Relaxed structures: I4mm Pb2ZrTiO6(110) [perovskite (100)] on I4mm BaSrTi2O6(110) [perovskite (100)]

1 cell of Pb2ZrTiO6(110) on 1 of BaSrTi2O6(110), with [1-11] along [1-11]; the film is strained by −1.9% and −4.3% in the plane and +4.6% along its normal. The learned potential PET-MAD placed the film on the substrate, for up to three pairs of terminations. DFT then relaxed up to 6 Å on each side of the interface, with the rest of the substrate held and the rest of the film rigid, and the same atoms of each slab alone.

The interface (5 Ba, 60 O, 10 Pb, 5 Sr, 15 Ti and 5 Zr atoms), relaxed in r2SCAN+rVV10:
100
Lattice="5.5915 0 0 -0.0288 5.5914 0 0 0 51.84" pbc="T T F"
O 4.052 1.434 6.62
O 1.283 1.476 6.626
O 1.266 4.208 6.614
O 4.03 4.243 6.632
Ti 2.86 0.03 6.732
Ti 0.057 2.826 6.73
Ba 5.584 0.033 8.533
Sr 2.8 2.828 8.454
O 2.732 0.042 8.591
O 5.501 2.837 8.589
Ti 2.846 0.019 10.583
O 1.295 1.448 10.574
O 4.104 1.436 10.556
Ti 0.034 2.813 10.583
O 1.292 4.233 10.572
O 4.089 4.255 10.562
O 2.739 0.049 12.528
Sr 5.584 0.007 12.528
Ba 2.758 2.819 12.528
O 5.528 2.852 12.528
O 1.331 1.457 14.5
O 4.134 1.45 14.505
Ti -0.013 2.795 14.5
O 1.324 4.246 14.495
O 4.112 4.253 14.5
Ti 2.768 5.59 14.5
Ba 5.568 0.024 16.472
O 2.747 0.056 16.472
Sr 2.774 2.803 16.472
O 5.521 2.845 16.472
O 1.331 1.457 18.444
O 4.134 1.45 18.439
Ti -0.013 2.795 18.444
O 1.324 4.246 18.449
O 4.112 4.253 18.444
Ti 2.768 5.59 18.444
O 2.751 0.043 20.382
Sr 5.552 0.024 20.433
Ba 2.742 2.827 20.421
O 5.543 2.844 20.374
O 4.182 1.423 22.337
O 4.158 4.23 22.349
Ti 2.714 0.043 22.41
O 1.378 1.428 22.375
Ti 5.489 2.837 22.443
O 1.358 4.239 22.375
O 2.79 0.044 24.31
O 5.51 2.829 24.308
Ba 5.544 0.042 24.384
Sr 2.723 2.842 24.416
O 1.333 1.502 26.297
O 1.325 4.153 26.269
O 4.208 1.48 26.377
O 4.168 4.158 26.361
Zr 2.746 0.056 26.5
Ti 5.541 2.852 26.492
O 0.079 2.831 28.419
Pb 5.507 0.127 28.642
Pb 2.666 2.959 28.591
O 2.615 5.509 28.553
O 3.882 1.571 30.43
O 4.342 4.511 30.442
O 1.115 1.08 30.512
Ti 2.716 0.056 30.614
Zr 5.503 2.871 30.593
O 1.688 3.935 30.571
O 2.749 5.569 32.519
O 0.023 2.752 32.613
Pb 5.435 0.268 32.861
Pb 2.546 2.974 32.873
O 4.258 1.411 34.588
O 1.306 1.467 34.574
O 1.354 4.112 34.604
O 4.174 4.159 34.594
Zr 2.717 0.086 34.835
Ti 5.483 2.891 34.872
O 5.559 2.773 36.722
O 2.804 5.548 36.816
Pb 5.356 0.179 37.076
Pb 2.625 3.063 37.064
O 4.164 1.316 38.807
O 1.393 1.363 38.797
O 1.447 4.207 38.791
O 4.088 4.263 38.777
Zr 5.498 2.882 39.038
Ti 2.701 0.096 39.075
O 2.81 0.047 40.989
Pb 5.42 0.204 41.083
O 5.553 2.704 41.083
Pb 2.635 2.899 41.12
O 3.812 3.826 43.046
Zr 2.684 0.078 43.149
O 4.555 1.078 43.113
O 1.657 1.822 43.107
O 0.997 4.456 43.149
Ti 5.455 2.898 43.192
O 5.552 2.706 45.032
Pb 2.448 3.076 45.095
Pb 5.247 0.354 45.229
O 2.948 5.479 45.15

The strained slab of I4mm Pb2ZrTiO6(110) [perovskite (100)] alone (30 O, 10 Pb, 5 Ti and 5 Zr atoms), relaxed in r2SCAN+rVV10:
50
Lattice="5.5915 0 0 -0.0288 5.5914 0 0 0 33.6" pbc="T T F"
O 4.22 1.504 7.285
O 1.302 1.5 7.397
O 1.303 4.174 7.506
O 4.209 4.195 7.482
Zr 2.764 0.077 7.577
Ti 5.524 2.824 7.67
O 5.496 2.691 9.516
Pb 5.483 0.081 9.636
O 2.878 0.156 9.556
Pb 2.689 2.913 9.643
O 3.88 4.04 11.495
O 1.224 4.473 11.457
O 1.686 1.635 11.568
Ti 2.756 0.088 11.694
O 4.431 1.092 11.652
Zr 5.517 2.871 11.676
O 2.762 5.573 13.591
O 0.036 2.756 13.685
Pb 5.449 0.271 13.932
Pb 2.559 2.978 13.945
O 1.32 1.471 15.646
O 4.271 1.415 15.659
O 1.368 4.116 15.675
O 4.188 4.163 15.666
Zr 2.73 0.09 15.907
Ti 5.496 2.895 15.944
O 5.573 2.777 17.794
O 2.818 5.552 17.888
Pb 5.37 0.182 18.148
Pb 2.638 3.067 18.136
O 4.101 4.267 19.849
O 4.178 1.32 19.878
O 1.407 1.367 19.869
O 1.461 4.21 19.862
Ti 2.715 0.099 20.147
Zr 5.512 2.886 20.11
O 2.824 0.051 22.06
Pb 5.434 0.208 22.154
O 5.566 2.708 22.154
Pb 2.648 2.902 22.192
O 3.825 3.83 24.117
Zr 2.698 0.082 24.221
O 4.569 1.082 24.184
O 1.671 1.826 24.179
O 1.011 4.46 24.221
Ti 5.469 2.902 24.264
O 5.566 2.709 26.104
Pb 2.462 3.08 26.167
O 2.962 5.483 26.222
Pb 5.261 0.358 26.301

The interface (5 Ba, 60 O, 10 Pb, 5 Sr, 15 Ti and 5 Zr atoms), relaxed in r2SCAN+rVV10:
100
Lattice="5.5915 0 0 -0.0288 5.5914 0 0 0 51.84" pbc="T T F"
O 2.719 0.034 6.526
Ba 2.768 2.816 6.515
O 5.54 2.867 6.526
Sr 0 0.008 6.801
Ti 2.793 0.007 8.423
O 4.146 1.434 8.434
Ti -0.013 2.805 8.423
O 4.117 4.235 8.448
O 1.347 1.451 8.451
O 1.335 4.23 8.467
Ba 5.572 0.024 10.48
O 2.752 0.059 10.453
Sr 2.778 2.807 10.476
O 5.513 2.838 10.454
O 1.331 1.457 12.409
O 4.134 1.45 12.404
Ti -0.013 2.795 12.409
O 1.324 4.246 12.415
O 4.112 4.253 12.409
Ti 2.768 5.59 12.409
O 2.739 0.049 14.381
Sr 5.584 0.007 14.381
Ba 2.758 2.819 14.381
O 5.528 2.852 14.381
O 1.324 4.246 16.348
O 1.331 1.457 16.353
O 4.134 1.45 16.358
Ti -0.013 2.795 16.353
O 4.112 4.253 16.353
Ti 2.768 5.59 16.353
Ba 5.568 0.024 18.325
O 2.747 0.056 18.325
Sr 2.774 2.803 18.325
O 5.521 2.845 18.325
Ti 2.843 0.027 20.29
O 1.311 1.448 20.32
O 4.104 1.442 20.274
Ti 0.025 2.832 20.289
O 1.311 4.223 20.287
O 4.101 4.249 20.296
O 2.734 0.02 22.262
Sr 0.043 0.098 22.279
Ba 2.77 2.845 22.294
O 5.5 2.826 22.259
O 4.177 1.318 24.076
O 1.229 4.258 24.061
Ti 2.89 0.12 24.205
Ti 0.031 2.973 24.199
O 1.349 1.43 24.372
O 4.061 4.158 24.429
O 5.437 2.811 26.169
O 2.672 5.481 26.186
Zr 1.167 1.284 26.513
Ti 3.952 4.064 26.499
O 2.718 2.727 26.693
O 5.324 5.465 26.856
O 4.125 3.869 28.517
O 1.419 1.287 28.598
Pb 3.822 1.466 28.603
Pb 1.004 4.261 28.68
O 5.302 0.131 30.43
O 2.922 2.313 30.649
O 0.175 2.891 30.593
O 2.312 5.247 30.562
Ti 1.206 1.345 30.681
Zr 3.953 4.134 30.652
O 1.264 1.222 32.578
O 4.101 3.997 32.672
Pb 3.921 1.512 32.92
Pb 1.032 4.219 32.932
O 2.744 2.656 34.647
O 5.384 2.712 34.634
O 2.66 5.404 34.654
O 5.432 5.356 34.663
Zr 1.203 1.331 34.894
Ti 3.969 4.136 34.931
O 4.045 4.018 36.781
O 1.319 1.201 36.875
Pb 3.842 1.423 37.135
Pb 1.111 4.308 37.123
O 2.574 5.508 38.837
O 5.525 5.451 38.85
O 2.651 2.561 38.866
O 5.471 2.608 38.856
Ti 1.188 1.34 39.135
Zr 3.984 4.127 39.097
O 1.296 1.292 41.048
Pb 3.906 1.449 41.142
O 4.039 3.949 41.142
Pb 1.121 4.143 41.179
O 2.298 5.071 43.105
O 5.104 0.109 43.208
Zr 1.171 1.323 43.208
O 3.042 2.323 43.172
O 0.143 3.067 43.166
Ti 3.941 4.143 43.251
O 4.039 3.95 45.091
O 1.463 1.132 45.21
Pb 0.935 4.321 45.154
Pb 3.733 1.599 45.288

The interface (5 Ba, 60 O, 10 Pb, 5 Sr, 15 Ti and 5 Zr atoms), relaxed in r2SCAN+rVV10:
100
Lattice="5.5915 0 0 -0.0288 5.5914 0 0 0 51.84" pbc="T T F"
O 2.719 0.034 6.685
Ba 2.768 2.816 6.675
O 5.54 2.867 6.685
Sr 0 0.008 6.96
Ti 2.793 0.007 8.582
O 4.146 1.434 8.594
O 1.347 1.451 8.61
Ti -0.013 2.805 8.582
O 1.335 4.23 8.626
O 4.117 4.235 8.607
Ba 5.572 0.024 10.639
O 2.752 0.059 10.612
Sr 2.778 2.807 10.635
O 5.513 2.838 10.613
O 1.331 1.457 12.569
O 4.134 1.45 12.563
Ti -0.013 2.795 12.569
O 1.324 4.246 12.574
O 4.112 4.253 12.569
Ti 2.768 5.59 12.569
O 2.739 0.049 14.54
Sr 5.584 0.007 14.54
Ba 2.758 2.819 14.54
O 5.528 2.852 14.54
O 1.331 1.457 16.512
O 4.134 1.45 16.517
Ti -0.013 2.795 16.512
O 1.324 4.246 16.507
O 4.112 4.253 16.512
Ti 2.768 5.59 16.512
Ba 5.568 0.024 18.484
O 2.747 0.056 18.484
Sr 2.774 2.803 18.484
O 5.521 2.845 18.484
O 1.331 1.447 20.449
O 1.318 4.233 20.449
O 4.104 4.24 20.448
Ti 2.806 0.023 20.452
O 4.126 1.433 20.457
Ti 0.001 2.823 20.471
O 2.744 0.027 22.415
Sr 5.541 0.053 22.424
Ba 2.74 2.837 22.422
O 5.555 2.838 22.409
O 4.215 1.394 24.338
O 4.21 4.238 24.341
Ti 2.671 0.083 24.38
O 1.374 1.384 24.371
Ti 5.444 2.889 24.424
O 1.385 4.207 24.42
O 2.911 0.018 26.32
Pb 5.369 0.223 26.336
O 5.561 2.719 26.347
Pb 2.507 2.973 26.441
O 1.544 1.734 28.348
O 1.087 4.367 28.26
O 4.472 1.198 28.39
O 3.928 3.925 28.381
Zr 2.698 0.096 28.456
Ti 5.473 2.875 28.487
O 5.565 2.796 30.381
O 2.788 5.561 30.48
Pb 5.375 0.164 30.574
Pb 2.66 3.019 30.579
O 4.165 1.322 32.41
O 1.393 1.369 32.401
O 1.448 4.212 32.394
O 4.088 4.269 32.381
Zr 5.498 2.888 32.642
Ti 2.701 0.101 32.679
O 2.749 5.575 34.529
O 0.023 2.758 34.623
Pb 5.435 0.273 34.87
Pb 2.546 2.98 34.883
O 4.258 1.417 36.597
O 1.307 1.473 36.584
O 1.354 4.117 36.613
O 4.174 4.165 36.604
Zr 2.717 0.092 36.845
Ti 5.483 2.897 36.882
O 5.559 2.779 38.731
O 2.804 5.554 38.825
Pb 5.356 0.184 39.085
Pb 2.625 3.069 39.073
O 1.508 1.562 40.837
O 1.24 4.418 40.78
Ti 2.676 0.114 40.947
O 4.248 1.239 40.887
Zr 5.496 2.892 40.9
O 3.895 4.138 40.894
O 2.662 0.042 42.943
O 5.526 2.866 42.988
Pb 2.785 2.978 43.134
Pb 5.449 0.162 43.196
Ti 5.529 2.905 44.838
O 4.142 4.258 44.923
Zr 2.682 0.112 44.953
O 1.182 1.477 45.026
O 4.105 1.563 44.981
O 1.265 4.187 45.11

The strained slab of I4mm Pb2ZrTiO6(110) [perovskite (100)] alone (30 O, 10 Pb, 5 Ti and 5 Zr atoms), relaxed in r2SCAN+rVV10:
50
Lattice="5.5915 0 0 -0.0288 5.5914 0 0 0 32" pbc="T T F"
O 2.289 5.437 6.645
Pb 0.043 0.364 6.694
Pb 2.564 3.139 6.661
O 0.297 2.733 6.767
O 3.911 1.779 8.465
O 4.486 4.487 8.505
Zr 2.744 0.13 8.679
O 0.925 1.08 8.727
Ti 5.52 2.921 8.658
O 1.695 3.795 8.762
O 5.51 2.75 10.64
O 2.8 5.557 10.729
Pb 5.471 0.236 10.825
Pb 2.685 3.079 10.848
O 4.088 4.273 12.641
O 4.164 1.326 12.67
O 1.393 1.374 12.661
O 1.447 4.217 12.654
Ti 2.701 0.106 12.939
Zr 5.498 2.892 12.902
O 2.749 5.579 14.788
O 0.023 2.762 14.882
Pb 5.435 0.278 15.13
Pb 2.546 2.985 15.142
O 1.306 1.478 16.844
O 4.258 1.421 16.857
O 1.354 4.122 16.873
O 4.174 4.169 16.864
Zr 2.717 0.096 17.104
Ti 5.483 2.902 17.142
O 5.559 2.783 18.991
O 2.804 5.558 19.085
Pb 5.356 0.189 19.345
Pb 2.625 3.074 19.333
O 1.24 4.423 21.04
O 4.248 1.244 21.146
O 1.507 1.566 21.097
Ti 2.676 0.119 21.206
Zr 5.496 2.897 21.16
O 3.895 4.142 21.154
O 2.662 0.046 23.203
O 5.526 2.87 23.247
Pb 2.785 2.982 23.394
Pb 5.448 0.167 23.456
Ti 5.528 2.91 25.098
Zr 2.681 0.116 25.213
O 4.105 1.567 25.241
O 4.142 4.262 25.183
O 1.182 1.481 25.286
O 1.265 4.192 25.37
